Relaxed structures: amorphous Fe56Nb16Si16Ta12

A learned potential made each cell by melting and quenching, and DFT then relaxed it at 0 K.

A cell of the glass, with its volume free (Fe56Nb16Si16Ta12), relaxed in r2SCAN:
100
Lattice="11.0671 0 0 0 11.0671 0 0 0 11.0671" pbc="T T T"
Fe 4.786 1.818 0.076
Fe 3.02 9.239 0.083
Nb 5.902 5.777 0.348
Si 8.182 6.973 0.304
Fe 2.941 0.36 0.55
Nb 0.445 1.335 0.564
Fe 9.109 10.853 0.623
Fe 0.452 9.894 0.657
Fe 8.582 4.655 0.811
Fe 10.894 4.059 1.048
Fe 2.433 2.686 1.265
Ta 5.201 10.486 1.424
Nb 2.063 5.413 1.474
Fe 10.24 6.317 1.53
Fe 4.555 3.662 1.573
Nb 8.89 2.07 1.754
Fe 6.31 8.192 1.827
Nb 9.106 8.705 1.963
Fe 6.186 1.739 2.124
Nb 3.752 7.865 2.105
Si 6.854 4.068 2.315
Nb 2.364 10.416 2.618
Fe 7.643 6.352 2.679
Si 10.617 10.825 2.745
Si 0.318 2.82 2.839
Fe 3.86 1.479 2.932
Fe 4.903 5.605 2.902
Ta 0.838 8.078 2.865
Nb 7.729 10.904 3.222
Nb 9.262 4.275 3.479
Fe 2.658 3.807 3.617
Fe 0.551 5.298 3.684
Si 9.844 6.878 3.789
Fe 5.202 3.295 3.879
Si 7.121 8.444 3.896
Fe 4.993 9.734 3.925
Fe 1.598 1.358 3.989
Si 2.677 6.312 4.014
Fe 7.526 2.41 4.109
Fe 9.872 1.278 4.54
Fe 5.661 0.939 4.597
Fe 6.901 4.985 4.631
Fe 5.026 7.388 4.562
Si 2.789 8.684 4.613
Ta 9.465 9.372 4.778
Fe 0.839 10.187 4.821
Fe 0.264 3.233 5.136
Fe 4.368 5.085 5.228
Fe 3.278 11.001 5.194
Fe 8.157 6.918 5.277
Ta 3.498 2.432 5.764
Fe 10.022 5.347 5.76
Nb 0.507 7.498 5.792
Fe 7.841 0.761 6.043
Fe 8.892 3.107 5.982
Fe 6.864 9.561 5.976
Ta 1.814 4.85 6.087
Ta 6.215 3.251 6.352
Si 4.526 9.153 6.367
Ta 0.987 1.168 6.495
Fe 3.294 7.024 6.619
Nb 6.081 6.558 6.78
Fe 2.103 9.495 6.834
Fe 5.548 0.411 6.973
Fe 8.089 5.074 7.224
Nb 10.484 10.116 7.282
Fe 8.694 8.219 7.377
Fe 4.062 4.611 7.523
Si 3.238 0.491 7.615
Si 9.528 1.45 7.634
Fe 2.18 3.11 8.05
Ta 10.62 3.862 7.954
Si 10.069 6.427 8.017
Fe 0.708 8.068 8.305
Fe 5.904 8.854 8.295
Fe 4.651 2.351 8.424
Nb 7.811 10.503 8.549
Nb 7.263 2.241 8.723
Fe 6.154 4.573 8.82
Ta 1.853 5.905 8.783
Fe 3.265 8.41 8.792
Fe 0.451 1.667 8.912
Fe 4.721 6.511 8.884
Fe 7.213 7.085 9.187
Ta 1.555 10.384 9.382
Fe 8.364 4.963 9.585
Ta 4.888 10.844 9.579
Si 10.123 0.085 9.732
Si 2.649 1.76 9.903
Nb 9.71 8.567 9.897
Fe 1.12 3.669 10.231
Nb 3.794 4.149 10.153
Fe 10.59 5.59 10.236
Fe 9.564 2.864 10.258
Fe 5.216 8.324 10.617
Si 3.45 6.772 10.775
Si 7.07 0.795 11.004
Ta 1.047 7.635 11.041
Fe 7.255 9.416 10.962
Fe 6.722 3.239 11.053

A cell of the glass, with its volume free (Fe56Nb16Si16Ta12), relaxed in r2SCAN:
100
Lattice="11.0624 0 0 0 11.0624 0 0 0 11.0624" pbc="T T T"
Fe 8.357 5.203 0.347
Ta 9.974 2.918 0.449
Ta 3.885 5.655 0.379
Fe 1.584 3.94 0.507
Fe 10.608 0.314 0.718
Fe 7.639 8.052 0.836
Fe 0.601 9.02 1.047
Fe 1.913 10.976 0.993
Fe 9.984 7.194 1.114
Fe 5.015 8.124 1.112
Ta 3.444 2.169 1.164
Fe 1.531 6.618 1.223
Nb 6.249 1.586 1.422
Fe 4.259 10.597 1.532
Si 6.603 10.014 1.933
Fe 8.726 1.174 2.024
Fe 7.643 3.666 1.962
Fe 4.887 4.144 2.068
Fe 0.012 4.916 2.228
Ta 9.364 9.617 2.201
Nb 6.371 6.046 2.336
Fe 2.74 8.914 2.407
Nb 0.793 2.128 2.627
Fe 2.611 4.332 2.551
Fe 8.946 5.916 2.844
Si 3.701 6.685 2.783
Si 0.823 10.366 3.072
Fe 2.886 0.637 3.208
Fe 9.642 3.166 3.245
Nb 0.261 7.67 3.456
Fe 5.245 0.536 3.646
Si 6.003 3.028 3.598
Si 7.925 8.004 3.657
Nb 5.35 8.555 3.836
Fe 10.025 0.555 3.877
Fe 3.702 2.73 3.964
Fe 1.74 5.823 3.993
Fe 7.583 10.385 4.126
Fe 7.783 1.653 4.205
Nb 7.937 4.353 4.739
Fe 10.611 4.861 4.675
Nb 4.673 5.126 4.683
Fe 3.198 9.929 4.681
Fe 2.843 7.682 4.879
Fe 9.993 9.502 4.871
Fe 1.197 0.507 5.128
Fe 9.516 7.02 5.078
Ta 1.722 3.604 5.319
Fe 6.907 6.611 5.253
Si 3.457 1.131 5.646
Nb 10.236 2.172 5.679
Si 1.138 9.03 5.817
Nb 5.96 2.302 6
Ta 5.646 10.578 6.002
Fe 8.428 0.43 6.246
Fe 0.603 6.544 6.15
Si 2.942 5.995 6.367
Ta 7.895 8.756 6.415
Nb 4.833 7.885 6.603
Fe 6.2 4.838 6.776
Fe 10.772 10.723 6.824
Si 3.826 3.478 6.938
Nb 8.923 5.68 7.001
Fe 2.74 10.347 7.081
Fe 10.757 3.902 7.212
Fe 8.148 3.03 7.431
Fe 10.559 8.238 7.521
Nb 1.557 1.702 7.698
Fe 1.955 4.628 7.8
Fe 4.3 1.204 7.877
Si 6.745 6.874 7.938
Ta 2.287 7.97 8.191
Si 4.807 9.906 8.326
Ta 6.935 0.67 8.351
Si 9.1 10.067 8.447
Fe 5.729 3.108 8.487
Fe 0.074 5.983 8.466
Ta 4.482 5.599 8.586
Ta 9.895 1.564 8.8
Fe 6.972 9.016 8.997
Fe 7.184 4.841 9.053
Si 9.414 4.265 9.252
Fe 0.619 3.639 9.418
Nb 0.592 10.251 9.423
Nb 8.862 7.038 9.505
Ta 3.29 3.184 9.605
Fe 4.695 7.973 9.682
Nb 3.203 0.084 9.92
Fe 2.019 5.855 9.884
Si 0.45 7.675 10.115
Fe 5.338 1.401 10.187
Fe 7.679 2.657 10.19
Si 1.152 1.663 10.543
Si 6.327 6.444 10.618
Fe 9.687 9.132 10.627
Fe 5.623 10.056 10.704
Fe 5.789 3.972 10.937
Fe 10.825 5.43 10.852
Fe 2.697 8.526 10.931
Nb 8.097 10.966 10.876

A cell of the glass, with its volume free (Fe56Nb16Si16Ta12), relaxed in r2SCAN:
100
Lattice="11.0884 0 0 0 11.0884 0 0 0 11.0884" pbc="T T T"
Si 3.025 2.416 0.053
Fe 10.578 6.015 0.177
Ta 3.946 8.95 0.285
Si 0.116 8.546 0.647
Si 10.263 3.769 0.724
Nb 2.099 6.609 0.66
Fe 8.58 7.187 0.688
Fe 9.016 1.915 0.784
Fe 9.959 10.884 0.934
Ta 7.074 11.071 0.97
Nb 2.105 11.028 1.196
Fe 6.422 8.282 1.293
Nb 3.904 4.514 1.741
Fe 1.793 2.714 1.95
Fe 4.508 1.958 1.979
Nb 7.084 2.992 1.99
Si 8.72 9.207 2.026
Fe 4.063 7.186 2.148
Fe 9.049 5.228 2.159
Fe 0.702 4.743 2.26
Fe 6.249 5.754 2.311
Fe 2.033 8.58 2.368
Fe 0.133 1.151 2.48
Ta 10.66 7.19 2.712
Nb 4.463 10.235 2.68
Fe 11.083 9.805 2.831
Fe 9.712 3.146 3.071
Fe 7.946 7.263 3.196
Nb 8.873 0.62 3.266
Si 6.269 0.943 3.252
Si 2.147 6.276 3.367
Si 2.841 1.306 3.478
Fe 6.949 9.749 3.525
Si 5.599 7.915 3.602
Fe 5.493 3.562 3.927
Fe 2.201 10.288 3.986
Si 0.749 2.62 4.143
Ta 2.93 3.853 4.293
Ta 7.953 4.815 4.419
Fe 3.239 8.138 4.546
Nb 9.289 9.293 4.603
Nb 11.048 5.098 4.659
Fe 7.576 2.33 4.781
Fe 0.243 0.096 5.042
Fe 0.842 8.055 4.968
Ta 5.195 5.938 5.221
Nb 4.866 1.463 5.311
Fe 9.448 6.849 5.277
Fe 9.927 2.334 5.396
Fe 7.224 7.903 5.407
Si 7.389 11.003 5.51
Fe 2.22 5.997 5.71
Ta 5.174 9.404 5.749
Fe 2.061 1.521 5.896
Si 2.572 9.964 6.212
Fe 6.386 3.859 6.352
Fe 1.102 3.711 6.499
Fe 3.912 3.565 6.614
Fe 9.607 11.019 6.681
Si 10.332 8.602 6.815
Si 3.789 7.318 6.905
Fe 9.509 4.112 7.033
Ta 7.834 6.161 7.133
Fe 11.04 6.167 7.177
Nb 7.871 1.839 7.343
Si 5.825 0.186 7.479
Fe 3.608 0.759 7.538
Fe 1.578 8.027 7.49
Fe 10.759 2.01 7.703
Nb 7.753 9.379 7.709
Fe 5.901 7.693 7.801
Fe 2.496 5.328 7.866
Nb 0.781 10.695 7.905
Fe 5.384 2.477 8.38
Ta 5.223 5.327 8.357
Ta 3.97 9.516 8.491
Nb 2.399 2.581 8.595
Fe 7.347 4.069 8.666
Fe 0.358 4.17 8.867
Fe 9.477 5.544 9.161
Fe 3.508 7.146 9.333
Nb 10.129 8.106 9.275
Fe 6.847 0.01 9.442
Nb 9.207 0.417 9.435
Fe 1.037 6.39 9.425
Fe 9.384 3.058 9.531
Fe 7.425 6.985 9.606
Fe 2.429 0.119 9.782
Fe 1.792 8.722 9.919
Si 6.141 8.934 9.996
Fe 3.357 4.771 10.068
Fe 0.085 10.274 10.218
Si 7.192 2.164 10.271
Ta 4.764 0.645 10.479
Ta 0.414 1.71 10.621
Fe 5.226 3.47 10.731
Fe 8.404 9.308 10.659
Nb 7.744 4.736 11.046
Fe 1.371 4.157 11.083
Fe 5.221 6.392 11.069

A cell of the glass, with its volume free (Fe56Nb16Si16Ta12), relaxed in r2SCAN:
100
Lattice="11.0807 0 0 0 11.0807 0 0 0 11.0807" pbc="T T T"
Fe 4.687 5.588 0.202
Fe 6.952 6.589 0.307
Si 9.071 7.778 0.445
Nb 4.576 3.078 0.484
Nb 3.051 0.524 0.735
Nb 9.126 4.951 0.652
Fe 7.285 2.694 0.949
Nb 2.552 7.021 0.884
Fe 1.848 2.876 1.076
Ta 10.249 10.369 1.099
Si 0.659 4.91 1.372
Fe 8.049 0.603 1.453
Nb 6.969 9.063 1.589
Ta 10.264 2.548 1.694
Si 6.63 4.759 1.706
Fe 4.168 9.289 1.743
Si 1.757 9.51 1.771
Ta 5.601 0.707 2.098
Fe 3.173 4.723 2.055
Nb 11.032 7.363 2.112
Fe 8.127 6.615 2.499
Ta 5.149 6.84 2.509
Si 3.429 2.256 2.832
Fe 9.199 8.855 3.009
Nb 1.097 0.933 3.071
Fe 5.475 3.362 3.188
Fe 9.643 0.293 3.326
Fe 2.753 7.839 3.349
Ta 7.923 2.683 3.365
Fe 1.296 3.49 3.408
Fe 10.141 4.898 3.368
Fe 3.33 10.793 3.559
Si 1.534 5.808 3.667
Fe 7.471 10.609 3.666
Fe 5.215 9.48 3.924
Fe 0.607 9.559 3.866
Si 7.131 8.085 4.213
Fe 10.327 2.536 4.395
Nb 6.783 5.429 4.491
Fe 5.663 0.964 4.563
Ta 3.77 4.692 4.605
Fe 0.157 7.339 4.717
Fe 9.046 6.55 4.822
Fe 4.868 7.26 4.972
Fe 8.424 1.073 5.297
Fe 3.615 2.089 5.311
Fe 3.029 8.93 5.307
Fe 10.744 0.26 5.388
Fe 6.312 3.104 5.498
Nb 9.299 9.304 5.467
Fe 2.004 11.037 5.627
Fe 8.833 3.998 5.695
Fe 1.272 2.219 5.816
Ta 0.269 4.613 5.83
Fe 6.82 9.969 5.904
Ta 2.275 6.631 6.307
Si 0.775 8.975 6.292
Ta 4.469 10.742 6.511
Si 6.715 1.073 6.72
Nb 5.13 5.221 6.964
Nb 7.186 7.747 6.962
Nb 9.922 2.037 7.112
Si 4.467 7.814 7.098
Fe 2.781 3.878 7.288
Nb 10.161 6.824 7.256
Si 7.772 5.289 7.377
Fe 0.453 11.003 7.533
Fe 2.642 1.221 7.667
Fe 8.589 10.667 7.681
Fe 7.568 2.919 7.793
Fe 2.695 9.473 7.802
Ta 4.944 2.323 8.078
Fe 0.801 2.711 8.291
Si 1.012 5.225 8.312
Fe 9.667 4.406 8.6
Fe 0.952 8.133 8.552
Fe 6.342 10.88 8.557
Fe 4.951 9.014 8.87
Fe 9.734 8.745 8.995
Fe 5.868 6.578 9.099
Nb 3.123 6.825 9.129
Si 4.051 0.104 9.268
Si 4.308 4.494 9.265
Fe 8.506 6.469 9.398
Fe 1.657 11.005 9.528
Fe 10.282 11.032 9.517
Ta 6.872 4.275 9.84
Nb 7.277 8.71 9.764
Si 2.56 2.364 9.858
Nb 9.004 2.181 10.103
Fe 6.287 1.428 10.346
Ta 0.015 6.488 10.321
Fe 0.161 3.699 10.368
Fe 8.112 10.881 10.375
Fe 3.03 9.227 10.485
Fe 2.345 4.729 10.584
Fe 0.665 9.024 10.683
Fe 0.474 1.296 11.018
Si 4.982 7.923 11.037
Fe 5.457 10.341 10.979
